Relaxed structures: amorphous Ge24Te76

A learned potential made each cell by melting and quenching, and set its density. DFT then relaxed only the atoms.

A cell of the glass (Ge19Te60), relaxed in r2SCAN-D3:
79
Lattice="14.1138 0 0 0 14.1138 0 0 0 14.1138" pbc="T T T"
Te 10.074 2.289 0.035
Ge 11.903 11.984 0.113
Te 2.496 11.315 0.423
Te 11.088 8.21 0.818
Te 6.75 5.438 0.905
Te 6.528 14.015 0.975
Te 3.635 3.139 1.075
Ge 0.346 9.693 1.286
Te 0.589 0.018 1.378
Te 12.983 4.664 1.806
Te 8.104 10.479 1.799
Te 10.338 3.879 2.264
Ge 4.983 1.285 2.496
Te 12.889 11.607 2.492
Ge 4.203 11.756 2.846
Ge 7.815 12.766 2.92
Te 2.235 7.025 2.983
Te 9.767 7.084 3.049
Te 10.08 13.986 3.45
Te 3.057 14.109 3.618
Te 9.937 9.692 4.095
Te 6.553 2.553 4.176
Te 1.613 3.945 4.273
Te 6.275 5.741 4.477
Te 14.041 7.796 4.514
Te 6.126 8.533 4.464
Ge 3.595 8.389 4.738
Te 2.573 10.744 4.759
Te 13.597 2.359 5
Te 6.363 12.378 5.092
Ge 9.476 0.54 5.89
Te 14.066 12.865 5.859
Ge 7.043 0.641 5.953
Ge 0.875 5.827 5.963
Te 9.934 3.141 6.249
Te 11.571 8.87 6.424
Te 10.053 6.591 6.504
Ge 4.972 4.943 6.668
Ge 0.495 0.995 7.01
Te 3.096 6.987 7.02
Te 3.079 1.23 7.323
Te 10.726 12.937 7.457
Te 13.346 4.698 7.625
Te 7.816 9.821 7.708
Te 1.007 11.264 7.843
Ge 8.338 3.389 8.346
Te 6.588 1.407 8.43
Ge 8.745 7.495 8.529
Te 5.204 9.561 8.642
Te 6.785 5.615 8.762
Te 2.953 3.462 8.915
Te 4.859 12.151 9.244
Te 13.461 1.15 9.338
Te 12.989 11.383 9.607
Te 9.071 12.265 9.571
Te 12.811 8.188 9.843
Te 0.057 5.698 10.022
Te 10.171 3.489 10.156
Ge 1.418 2.141 10.564
Te 10.211 7.911 10.717
Te 2.132 9.489 10.789
Te 10.084 14.06 11.541
Te 3.928 5.711 11.643
Te 2.969 0.377 11.737
Ge 0.678 11.704 11.695
Te 6.489 2.374 11.916
Te 5.922 12.139 11.929
Ge 8.76 3.651 12.344
Te 6.002 9.518 12.516
Te 0.457 3.406 12.616
Te 8.345 6.156 12.91
Te 13.091 9.962 13.024
Ge 3.422 9.342 13.055
Te 12.924 0.039 13.225
Ge 5.259 4.2 13.291
Te 9.342 12.16 13.586
Te 12.377 6.095 13.689
Ge 1.907 1.564 13.832
Te 2.803 6.909 13.872

A cell of the glass (Ge19Te60), relaxed in r2SCAN-D3:
79
Lattice="14.1138 0 0 0 14.1138 0 0 0 14.1138" pbc="T T T"
Te 10.739 3.142 0.316
Te 0.808 4.511 0.653
Ge 13.771 10.361 0.817
Te 0.102 0.539 0.984
Te 11.308 9.822 1.55
Te 10.023 1.204 2.27
Te 3.649 2.396 2.334
Te 6.337 8.119 2.265
Te 9.979 5.333 2.442
Te 5.559 5.477 2.491
Te 3.556 13.805 2.725
Te 1.172 11.184 2.761
Te 4.009 9.374 3.013
Te 13.855 7.203 3.081
Te 8.601 3.201 3.604
Te 6.275 13.031 3.709
Te 13.687 3.293 3.85
Ge 11.959 8.787 3.863
Te 13.202 12.604 3.903
Te 8.858 11.289 4.19
Ge 2.259 3.286 4.389
Te 9.772 7.343 4.641
Te 3.022 5.755 4.729
Ge 5.087 10.919 4.838
Te 10.208 13.645 4.941
Ge 13.506 5.609 5.065
Te 12.711 10.568 5.694
Te 6.92 5.748 5.996
Te 12.709 1.926 6.169
Te 6.668 2.851 6.318
Ge 11.404 6.012 6.301
Te 6.936 9.783 6.294
Te 3.1 11.877 6.294
Te 2.466 1.775 6.492
Te 1.248 5.988 6.832
Te 6.33 13.807 6.795
Te 4.85 8.292 7.528
Te 9.245 13.629 7.525
Te 10.381 4.044 7.645
Te 0.147 13.234 7.696
Te 4.335 3.349 7.811
Te 11.828 8.128 7.773
Ge 8.278 5.594 8.204
Ge 3.678 10.421 8.381
Te 11.987 0.333 8.668
Te 8.582 7.941 9.359
Te 1.55 9.428 9.451
Te 5.484 0.149 9.645
Te 11.697 11.045 9.693
Ge 0.125 11.565 9.704
Te 2.16 2.278 9.86
Te 6.665 4.458 9.957
Te 7.795 11.18 9.993
Ge 12.345 7.186 10.16
Ge 5.18 11.612 10.158
Te 0.576 6.089 10.575
Te 9.252 1.456 10.752
Te 10.914 5.161 11.02
Ge 6.823 6.892 10.991
Te 13.541 2.109 11.083
Ge 7.597 13.551 11.134
Te 4.565 7.93 11.705
Te 11.657 9.184 11.754
Te 1.123 12.703 11.835
Te 3.83 5.229 12.2
Te 3.319 2.034 12.424
Ge 11.323 1.216 12.477
Ge 8.594 3.681 12.61
Te 4.501 12.006 12.744
Ge 0.031 6.378 13.125
Ge 0.819 2.331 13.294
Te 10.879 12.874 13.298
Te 7.83 6.397 13.424
Te 11.488 6.471 13.446
Te 7.004 12.908 13.619
Ge 13.456 12.55 13.699
Te 1.274 8.593 13.837
Te 6.613 2.472 13.939
Ge 5.743 4.902 14.042

A cell of the glass (Ge19Te61), relaxed in r2SCAN-D3:
80
Lattice="14.1776 0 0 0 14.1776 0 0 0 14.1776" pbc="T T T"
Te 5.381 13.794 0.105
Ge 6.164 5.823 0.338
Ge 9.943 5.152 0.393
Te 7.619 11.076 0.372
Te 1.601 0.747 0.576
Te 2.461 6.413 0.775
Te 9.764 1.392 0.932
Te 11.333 13.203 1.095
Ge 8.305 8.682 1.155
Te 7.654 3.884 1.547
Te 3.561 2.345 1.825
Te 4.006 11.76 1.803
Te 13.651 3.549 2.015
Ge 1.956 4.327 2.228
Te 12.415 10.061 2.509
Ge 10.239 8.658 2.635
Te 7.666 13.892 2.83
Te 10.786 6.141 2.927
Te 6.644 7.8 2.912
Te 0.346 13.156 3.228
Te 2.405 9.319 3.332
Ge 8.184 5.518 3.735
Te 6.078 1.462 4.192
Te 2.835 13.433 4.365
Te 2.413 5.065 4.68
Te 0.965 7.413 4.787
Te 9.116 9.572 4.776
Ge 11.339 10.949 4.776
Te 10.824 13.506 4.938
Te 9.783 2.958 5.174
Ge 3.228 10.959 5.219
Te 14.034 2.24 5.327
Te 5.806 11.339 5.333
Ge 13.345 13.924 5.421
Ge 7.466 2.306 6.199
Te 12.383 5.825 6.575
Te 12.939 10.166 6.617
Te 6.479 4.694 6.71
Te 3.744 7.78 6.998
Te 3.487 1.84 7.295
Ge 10.511 4.124 7.393
Te 0.085 12.547 7.507
Te 2.457 10.146 7.572
Ge 13.908 2.65 7.884
Ge 6.215 11.049 7.895
Te 8.828 11.288 7.95
Te 8.062 0.626 8.158
Te 0.216 5.179 8.34
Te 6.063 8.368 8.42
Te 8.335 4.847 8.744
Te 11.525 2.099 8.765
Te 1.435 0.928 8.888
Te 9.458 8.78 9.064
Te 4.656 2.771 9.641
Te 4.877 12.481 9.767
Te 11.712 12.326 9.87
Ge 6.123 0.631 9.973
Te 13.848 8.621 9.989
Ge 11.493 9.811 10.368
Te 2.832 7.096 10.86
Te 11.533 5.804 11.014
Te 1.05 10.775 11.09
Te 4.94 8.79 11.169
Te 9.371 12.963 11.25
Te 12.693 0.922 11.48
Te 9.675 3.82 11.787
Te 1.183 3.518 11.961
Te 7.237 1.033 12.316
Te 5.319 3.992 12.645
Te 3.172 14.108 12.587
Ge 3.038 5.213 12.696
Te 11.453 9.701 13.007
Ge 11.49 2.52 13.227
Te 8.395 7.044 13.31
Te 13.471 13.183 13.406
Te 12.601 6.502 13.463
Ge 9.899 11.711 13.451
Ge 13.428 4.036 13.654
Te 1.282 9.917 13.665
Te 4.036 9.671 14.053

A cell of the glass (Ge19Te60), relaxed in r2SCAN-D3:
79
Lattice="14.1138 0 0 0 14.1138 0 0 0 14.1138" pbc="T T T"
Ge 13.669 2.522 0.069
Ge 5.798 1.96 0.194
Te 11.168 11.88 0.532
Ge 6.355 10.038 0.709
Te 10.265 8.165 0.919
Te 0.938 12.798 0.873
Te 3.506 2.13 1.398
Te 4.24 6.965 1.529
Te 7.902 2.414 1.61
Te 12.041 6.158 1.66
Te 6.827 7.893 2.125
Te 7.087 12.114 2.163
Te 1.226 5.869 2.504
Te 0.116 2.488 2.617
Ge 13.76 14.005 2.836
Te 12.661 10.086 3.276
Te 11.189 14.029 3.511
Te 4.314 0.708 3.574
Ge 6.659 1.833 3.844
Te 3.571 5.193 3.842
Te 2.528 9.59 3.85
Te 8.476 10.452 3.881
Ge 11.641 5.914 4.242
Ge 10.825 11.595 4.383
Te 10.763 3.464 4.561
Ge 0.47 10.812 4.858
Te 1.061 13.376 4.953
Te 6.791 4.185 5.059
Te 8.067 14.104 5.057
Te 9.892 7.554 5.314
Te 13.934 6.187 5.453
Te 5.537 7.736 5.95
Te 1.385 2.694 6.232
Ge 3.668 9.612 6.159
Te 4.849 11.91 6.515
Ge 9.288 3.979 6.823
Te 2.879 4.957 6.774
Te 10.284 11.413 6.981
Te 13.813 9.842 7.117
Ge 5.33 3.855 7.261
Te 8.62 1.378 7.35
Te 5.158 1.227 7.57
Te 11.971 3.016 7.605
Ge 12.681 5.599 7.669
Te 7.181 8.943 7.792
Te 10.581 7.119 7.981
Ge 2.521 1.356 8.134
Te 2.164 9.168 8.265
Te 1.365 13.15 8.544
Te 11.481 13.275 8.576
Te 6.443 5.415 9.054
Ge 5.022 11.634 9.127
Te 14.096 6.195 9.746
Te 7.389 12.768 9.678
Te 5.271 9.135 9.783
Te 12.416 2.342 10.341
Te 2.743 2.719 10.307
Te 13.101 11.654 10.373
Ge 6.011 0.929 10.53
Te 3.192 12.842 10.576
Ge 0.408 3.807 10.718
Te 8.522 2.058 10.839
Te 11.329 9.581 10.88
Ge 7.326 4.293 11.267
Te 1.295 10.067 11.852
Te 11.135 5.218 12.192
Ge 7.849 12.401 12.33
Te 5.156 3.864 12.65
Te 10.232 13.459 12.666
Te 8.617 6.072 12.765
Te 8.049 9.854 12.812
Te 4.427 7.407 12.855
Te 14.05 0.214 12.961
Te 0.817 4.571 13.207
Te 5.631 13.561 13.323
Ge 11.861 9.621 13.46
Te 4.006 10.085 13.471
Te 11.096 2.868 13.727
Te 0.132 8.679 13.932

A cell of the glass (Ge19Te60), relaxed in r2SCAN-D3:
79
Lattice="14.1138 0 0 0 14.1138 0 0 0 14.1138" pbc="T T T"
Te 3.823 1.337 0.266
Te 13.988 6.695 0.27
Te 9.554 6.877 0.294
Te 6.425 5.297 0.496
Ge 0.449 9.29 0.514
Te 11.626 12.299 0.452
Te 3.735 4.064 0.717
Te 5.765 9.048 0.712
Ge 3.194 10.051 0.686
Te 13.946 1.571 0.786
Te 6.431 13.393 1.237
Te 9.924 2.904 1.36
Te 8.679 11.849 1.757
Te 12.316 9.942 1.87
Ge 1.967 0.203 2.111
Te 8.866 8.834 2.302
Ge 12.118 0.696 2.628
Te 3.487 7.505 2.731
Ge 1.148 3.557 2.875
Te 3.634 11.626 2.88
Te 13.306 6.896 3.752
Te 6.068 0.133 3.869
Te 4.987 3.945 3.855
Te 13.685 13.021 3.944
Te 9.039 3.066 3.999
Ge 1.751 5.882 4.002
Te 9.546 6.553 4.011
Te 2.803 1.899 4.182
Te 13.046 2.901 4.308
Te 6.742 6.457 4.484
Te 1.678 10.603 4.582
Te 8.624 0.381 4.698
Te 7.566 10.65 4.958
Ge 3.483 8.748 5.057
Te 11.588 10.918 5.537
Ge 0.194 0.932 5.74
Te 2.41 6.806 6.445
Te 5.313 3.131 6.528
Te 5.38 9.933 6.506
Te 13.246 6.632 6.579
Ge 9.376 10.169 6.833
Te 11.324 4.582 7.131
Ge 7.138 6.131 7.107
Te 3.988 13.483 7.1
Te 7.94 3.614 7.225
Te 12.014 0.414 7.451
Ge 12.852 11.963 7.616
Ge 1.336 12.299 7.581
Te 1.537 3.274 7.734
Te 6.725 13.775 7.953
Te 9.177 7.64 8.116
Ge 2.926 1.229 8.695
Te 2.092 9.95 8.656
Te 5.103 6.493 8.756
Te 9.112 11.733 8.959
Ge 12.181 4.901 9.574
Te 11.599 10.776 9.632
Ge 13.171 0.988 9.755
Ge 14.036 3.295 9.797
Te 13.429 7.169 9.882
Te 1.27 13.694 10.041
Te 9.7 2.061 10.258
Te 4.739 2.168 10.342
Ge 7.946 7.918 10.527
Te 5.957 13.839 10.595
Te 6.099 9.755 10.725
Te 6.682 5.643 10.797
Te 10.321 4.508 11.342
Ge 2.17 9.998 11.268
Te 11.475 0.444 11.638
Te 3.122 7.588 11.744
Te 1.321 3.803 11.917
Ge 0.813 6.371 11.94
Te 10.115 8.14 12.042
Te 13.854 10.186 12.229
Te 3.443 11.759 12.713
Te 7.273 10.624 13.128
Te 0.056 13.068 13.624
Te 7.642 2.911 13.974

A cell of the glass (Ge19Te60), relaxed in r2SCAN-D3:
79
Lattice="14.1138 0 0 0 14.1138 0 0 0 14.1138" pbc="T T T"
Te 2.746 2.077 0.418
Te 9.23 2.411 0.622
Te 3.161 6.358 0.817
Te 6.614 8.776 0.908
Te 7.72 12.766 1.145
Te 11.846 13.92 1.518
Te 13.977 4.345 1.594
Te 10.074 6.169 1.616
Te 10.406 10.258 1.774
Te 5.733 6.392 1.873
Te 0.056 8.151 1.87
Ge 0.303 10.789 2.245
Ge 9.411 0.358 2.253
Ge 11.485 3.793 2.339
Te 4.296 12.307 2.297
Te 5.665 2.071 2.403
Ge 11.61 8.109 2.561
Ge 5.559 10.103 2.911
Ge 12.22 11.755 2.924
Te 0.726 0.854 3.501
Ge 2.421 11.04 3.597
Te 3.814 3.795 3.702
Te 3.596 8.715 3.886
Te 8.576 6.629 4.11
Te 7.609 10.572 4.535
Ge 6.557 1.596 4.756
Te 12.519 4.279 4.807
Te 8.949 0.485 4.85
Ge 2.681 1.851 5.029
Te 12.728 1.459 5.102
Te 11.443 7.878 5.144
Te 9.218 4.277 5.43
Te 2.05 5.654 5.413
Te 11.697 12.181 5.458
Te 14.103 8.553 5.7
Te 4.58 0.281 5.95
Te 2.081 12.095 5.97
Te 6.723 3.599 6.448
Ge 13.889 11.059 6.432
Te 6.055 11.325 6.642
Te 6.182 6.888 6.81
Te 1.55 3.129 7.028
Ge 3.634 6.288 7.387
Te 13.021 5.754 8.04
Te 10.305 9.862 8.044
Te 2.463 8.477 8.131
Te 6.677 9.178 8.387
Te 1.358 0.745 8.684
Te 11.004 14.027 8.745
Te 0.046 11.377 9
Te 6.114 0.386 9.103
Te 4.038 4.429 9.201
Te 12.535 3.431 9.343
Te 9.234 6.007 9.372
Ge 11.61 11.623 9.433
Ge 4.33 9.27 9.713
Te 13.294 7.88 9.916
Ge 10.629 8.079 9.942
Te 3.929 11.786 10.128
Te 8.108 2.123 10.292
Ge 5.86 5.988 10.491
Te 6.67 12.34 10.714
Ge 10.329 4.026 10.797
Ge 1.35 1.774 11.029
Te 9.529 14.024 11.226
Te 1.552 4.503 11.384
Te 4.451 7.883 11.854
Te 9.563 9.165 12.045
Te 11.381 11.22 12.056
Te 3.383 0.736 12.255
Te 13.249 1.421 12.436
Te 5.831 4.145 12.443
Te 11.577 5.48 12.746
Te 1.772 9.842 12.782
Te 13.83 7.909 12.894
Ge 13.634 3.91 13.157
Te 7.386 0.645 13.327
Ge 3.443 4.313 13.346
Te 0.558 11.994 14.071
